Relaxed crystal structures

Pt5Si3 (Imm2), relaxed in r2SCAN:
{"group": "Imm2", "cell": {"a": 4.008, "b": 12.114, "c": 5.476}, "sites": [["Pt", "2b", 0, 0.5, 0.25], ["Pt", "4d", 0, 0.1671, 0.2418], ["Pt", "4d", 0, 0.161, 0.7425], ["Si", "2a", 0, 0, 0.0187], ["Si", "4d", 0, 0.3363, -0.0166]]}

Ni5Si3 (C2/c), relaxed in r2SCAN:
{"group": "C2/c", "cell": {"a": 11.343, "b": 6.498, "c": 6.119, "beta": 127.56}, "sites": [["Ni", "4c", 0.25, 0.25, 0], ["Ni", "8f", 0.069, 0.7507, 0.0006], ["Ni", "8f", 0.3194, 0.9087, 0.2204], ["Si", "4e", 0, 0.5968, 0.25], ["Si", "8f", 0.3536, 0.5631, 0.2618]]}

Pt5Si3 (Fmmm), relaxed in r2SCAN:
{"group": "Fmmm", "cell": {"a": 5.508, "b": 6.011, "c": 30.413}, "sites": [["Pt", "8f", 0.25, 0.25, 0.25], ["Pt", "16j", 0.25, 0.25, 0.0651], ["Pt", "16j", 0.25, 0.25, 0.1579], ["Si", "8h", 0, 0.1868, 0], ["Si", "8i", 0, 0, 0.2038], ["Si", "8i", 0, 0, 0.3887]]}

Ir5Si3 (P4/nmm), relaxed in r2SCAN:
{"group": "P4/nmm", "origin": 2, "cell": {"a": 4.02, "c": 14.143}, "sites": [["Ir", "2a", 0.75, 0.25, 0], ["Ir", "4f", 0.75, 0.25, 0.197], ["Ir", "4f", 0.75, 0.25, 0.3985], ["Si", "2c", 0.25, 0.25, 0.098], ["Si", "2c", 0.25, 0.25, 0.4928], ["Si", "2c", 0.25, 0.25, 0.7142]]}

Mg5Si3 (I4/mcm), relaxed in PBEsol:
{"group": "I4/mcm", "cell": {"a": 6.729, "c": 13.538}, "sites": [["Mg", "4c", 0, 0, 0], ["Mg", "16l", 0.1755, 0.6755, 0.1479], ["Si", "4a", 0, 0, 0.25], ["Si", "8h", 0.3765, 0.8765, 0]]}

Cu5Si3 (P63/mcm), relaxed in r2SCAN:
{"group": "P6_3/mcm", "cell": {"a": 7.181, "c": 4.564}, "sites": [["Cu", "4d", "1/3", "2/3", 0], ["Cu", "6g", 0.2043, 0, 0.25], ["Si", "6g", 0.5957, 0, 0.25]]}

Be5Si3 (Cmcm), relaxed in r2SCAN:
{"group": "Cmcm", "cell": {"a": 3.714, "b": 29.752, "c": 3.712}, "sites": [["Be", "4c", 0, 0.5693, 0.25], ["Be", "4c", 0, 0.9275, 0.25], ["Be", "4c", 0, 0.6603, 0.25], ["Be", "4c", 0, 0.839, 0.25], ["Be", "4c", 0, 0.7502, 0.25], ["Si", "4c", 0, 0.0255, 0.25], ["Si", "4c", 0, 0.3843, 0.25], ["Si", "4c", 0, 0.2053, 0.25]]}

Pt5Si3 (C2/m), relaxed in r2SCAN:
{"group": "C2/m", "cell": {"a": 12.881, "b": 5.543, "c": 8.031, "beta": 110.19}, "sites": [["Pt", "8j", 0.1647, 0.2495, 0.8348], ["Pt", "8j", 0.1599, 0.25, 0.3233], ["Pt", "4h", 0, 0.2475, 0.5], ["Si", "4i", 0.1672, 0, 0.0825], ["Si", "4i", 0.4974, 0, 0.2474], ["Si", "4i", 0.8284, 0, 0.4168]]}

Pt7Si4 (P-43m), relaxed in r2SCAN:
{"group": "P-43m", "cell": {"a": 5.637}, "sites": [["Pt", "1a", 0, 0, 0], ["Pt", "3c", 0, 0.5, 0.5], ["Pt", "3d", 0.5, 0, 0], ["Si", "4e", 0.2571, 0.2571, 0.2571]]}

Pd5Si3 (Amm2), relaxed in r2SCAN:
{"group": "Amm2", "cell": {"a": 3.424, "b": 11.576, "c": 6.207}, "sites": [["Pd", "2a", 0, 0, 0.27], ["Pd", "4d", 0, 0.1241, 0.8305], ["Pd", "4e", 0.5, 0.3052, 0.676], ["Si", "4d", 0, 0.3216, -0.0337], ["Si", "2b", 0.5, 0, -0.0186]]}

Pt5Si3 (Amm2), relaxed in PBEsol:
{"group": "Amm2", "cell": {"a": 3.592, "b": 11.17, "c": 6.233}, "sites": [["Pt", "2a", 0, 0, 0.27], ["Pt", "4d", 0, 0.1279, 0.8586], ["Pt", "4e", 0.5, 0.3094, 0.719], ["Si", "4d", 0, 0.3292, 0.9942], ["Si", "2b", 0.5, 0, 0.9846]]}

Ni5Si3 (Amm2), relaxed in r2SCAN:
{"group": "Amm2", "cell": {"a": 2.649, "b": 11.09, "c": 6.372}, "sites": [["Ni", "2a", 0, 0, 0.27], ["Ni", "4d", 0, 0.1329, 0.7871], ["Ni", "4e", 0.5, 0.3146, 0.6359], ["Si", "4d", 0, 0.3218, 0.9421], ["Si", "2b", 0.5, 0, 0.9654]]}
